Relaxed structures: Fm-3m ZrO2(110) on Pm-3m CsBr(110)

3 cells of ZrO2(110) on 2 of CsBr(110), with [1-1-2] along [1-10]; the film is strained by −2.9% and −2.9% in the plane and +2.6% along its normal. The learned potential PET-MAD placed the film on the substrate, for up to three pairs of terminations. DFT then relaxed up to 6 Å on each side of the interface, with the rest of the substrate held and the rest of the film rigid, and the same atoms of each slab alone.

The interface (12 Br, 12 Cs, 66 O and 33 Zr atoms), relaxed in r2SCAN+rVV10:
123
Lattice="0 6.04 0 -8.5418 0 0 0 0 50.4" pbc="T T F"
Cs -4.271 3.019 7.023
Cs 0 3.019 7.023
Br -6.407 6.035 7.01
Br -2.136 6.035 7.01
Cs -8.531 0.009 10.034
Cs -4.26 0.009 10.034
Br -6.415 3.018 10.028
Br -2.144 3.018 10.028
Br -6.406 0 13.063
Br -2.135 0 13.063
Cs -4.271 3.02 13.063
Cs 0 3.02 13.063
Cs -4.271 0 16.083
Cs 0 0 16.083
Br -6.406 3.02 16.083
Br -2.135 3.02 16.083
Br -6.39 0.026 19.095
Cs -8.53 3.017 19.086
Br -2.128 6.01 19.097
Cs -4.257 3.019 19.17
Cs -8.522 6.034 21.909
Br -2.169 2.831 22.18
Br -6.317 3.206 22.184
Cs -4.249 0.004 22.369
O -2.066 0.005 24.792
O -6.407 6.008 24.773
O -4.872 1.963 24.886
O -3.605 4.055 24.89
O -0.612 1.96 24.985
O -7.864 4.057 24.998
Zr -2.73 2.071 25.059
Zr -5.732 3.974 25.06
Zr -8.501 6.036 25.244
Zr -5.598 1.011 26.575
Zr -2.86 5.033 26.582
O -3.442 1.017 26.74
Zr -8.504 3.012 26.702
O -6.34 3.017 26.739
O -2.106 3.041 26.733
O -5.007 5.045 26.745
O -7.719 0.971 26.848
O -0.728 5.079 26.853
O -4.98 1.934 28.58
O -0.699 1.992 28.6
O -7.822 3.957 28.602
O -3.542 4.009 28.587
Zr -2.835 1.973 28.667
Zr -5.656 4.024 28.666
Zr -8.514 6.019 28.695
O -6.381 5.988 28.69
O -2.153 5.999 28.668
O -7.812 0.974 30.466
Zr -5.666 0.99 30.466
O -3.519 1.005 30.466
Zr -8.513 3.003 30.466
O -6.367 3.018 30.466
O -2.117 2.987 30.466
O -4.964 5.001 30.466
Zr -2.818 5.017 30.466
O -0.672 5.032 30.466
O -4.964 1.981 32.308
Zr -2.818 1.997 32.309
O -0.672 2.011 32.308
O -7.812 3.994 32.308
Zr -5.666 4.01 32.309
O -3.519 4.025 32.308
Zr -8.513 6.023 32.309
O -6.367 6.038 32.308
O -2.117 6.008 32.308
O -7.812 0.974 34.151
Zr -5.666 0.99 34.151
O -3.519 1.005 34.151
Zr -8.513 3.003 34.151
O -6.367 3.018 34.151
O -2.117 2.987 34.151
O -4.964 5.001 34.151
Zr -2.818 5.017 34.151
O -0.672 5.032 34.151
O -4.964 1.981 35.993
Zr -2.818 1.997 35.994
O -0.672 2.011 35.993
O -7.812 3.994 35.993
Zr -5.666 4.01 35.994
O -3.519 4.025 35.993
Zr -8.513 6.023 35.994
O -6.367 6.038 35.993
O -2.117 6.008 35.993
O -7.812 0.974 37.836
Zr -5.666 0.99 37.836
O -3.519 1.005 37.836
Zr -8.513 3.003 37.836
O -6.367 3.018 37.836
O -2.117 2.987 37.836
O -4.964 5.001 37.836
Zr -2.818 5.017 37.836
O -0.672 5.032 37.836
Zr -2.818 1.998 39.602
Zr -5.665 4.011 39.602
Zr -8.512 6.024 39.602
O -6.362 0.003 39.67
O -4.957 1.99 39.669
O -0.667 2.016 39.67
O -7.804 4.003 39.669
O -3.514 4.03 39.67
O -2.11 6.016 39.669
O -7.812 0.971 41.502
O -3.526 0.992 41.504
O -6.373 3.005 41.504
O -2.117 2.984 41.502
O -4.965 4.997 41.502
O -0.679 5.018 41.504
Zr -5.667 0.985 41.675
Zr -8.514 2.998 41.675
Zr -2.819 5.011 41.675
Zr -2.82 1.993 43.134
Zr -5.668 4.006 43.134
Zr -8.515 6.02 43.134
O -4.941 2.011 43.4
O -0.692 1.984 43.395
O -7.788 4.025 43.4
O -3.539 3.998 43.395
O -6.387 6.011 43.395
O -2.093 6.038 43.4

The strained slab of Fm-3m ZrO2(110) alone (66 O and 33 Zr atoms), relaxed in r2SCAN+rVV10:
99
Lattice="0 6.04 0 -8.5418 0 0 0 0 32" pbc="T T F"
O -4.942 2.01 6.748
O -0.689 1.985 6.749
O -7.79 4.023 6.748
O -3.536 3.999 6.749
O -6.383 6.012 6.749
O -2.095 6.037 6.748
Zr -2.816 1.997 6.996
Zr -5.663 4.011 6.996
Zr -8.51 6.024 6.996
Zr -5.663 0.991 8.464
Zr -8.51 3.004 8.464
Zr -2.816 5.017 8.464
O -7.806 0.98 8.632
O -3.52 1.001 8.632
O -6.368 3.014 8.632
O -2.111 2.993 8.633
O -4.959 5.007 8.633
O -0.673 5.027 8.632
O -6.363 0.001 10.471
O -4.963 1.981 10.471
Zr -2.816 1.998 10.532
O -0.669 2.014 10.471
O -7.811 3.994 10.471
Zr -5.663 4.011 10.532
O -3.516 4.028 10.471
Zr -8.511 6.024 10.532
O -2.116 6.008 10.471
O -7.81 0.975 12.313
Zr -5.664 0.991 12.314
O -3.518 1.006 12.313
Zr -8.511 3.004 12.314
O -6.365 3.019 12.313
O -2.115 2.988 12.313
O -4.963 5.002 12.313
Zr -2.817 5.018 12.314
O -0.67 5.032 12.313
O -4.963 1.982 14.156
Zr -2.817 1.998 14.156
O -0.67 2.012 14.156
O -7.81 3.995 14.156
Zr -5.664 4.011 14.156
O -3.518 4.026 14.156
Zr -8.511 6.024 14.156
O -6.365 6.039 14.156
O -2.115 6.008 14.156
O -7.81 0.975 15.998
Zr -5.664 0.991 15.999
O -3.518 1.006 15.999
Zr -8.511 3.004 15.999
O -6.365 3.019 15.999
O -2.115 2.988 15.998
O -4.963 5.002 15.998
Zr -2.817 5.018 15.999
O -0.67 5.032 15.999
O -4.963 1.982 17.841
Zr -2.817 1.998 17.842
O -0.67 2.012 17.841
O -7.81 3.995 17.841
Zr -5.664 4.011 17.842
O -3.518 4.026 17.841
Zr -8.511 6.024 17.842
O -6.365 6.039 17.841
O -2.115 6.008 17.841
O -7.81 0.975 19.684
Zr -5.664 0.991 19.684
O -3.518 1.006 19.684
Zr -8.511 3.004 19.684
O -6.365 3.019 19.684
O -2.115 2.988 19.684
O -4.963 5.002 19.684
Zr -2.817 5.018 19.684
O -0.67 5.032 19.684
O -6.36 0.004 21.518
O -4.955 1.991 21.517
Zr -2.816 1.999 21.45
O -0.665 2.017 21.518
O -7.803 4.004 21.517
Zr -5.663 4.012 21.45
O -3.513 4.031 21.518
Zr -8.511 6.025 21.45
O -2.108 6.017 21.517
O -7.81 0.972 23.35
O -2.116 2.985 23.35
O -4.963 4.998 23.35
O -3.524 0.992 23.352
O -6.372 3.006 23.352
O -0.677 5.019 23.352
Zr -5.665 0.985 23.522
Zr -8.512 2.999 23.522
Zr -2.818 5.012 23.522
Zr -2.819 1.994 24.982
Zr -5.666 4.007 24.982
Zr -8.513 6.021 24.982
O -4.939 2.012 25.247
O -0.691 1.985 25.243
O -7.786 4.026 25.247
O -3.538 3.999 25.243
O -6.385 6.012 25.243
O -2.092 6.039 25.247
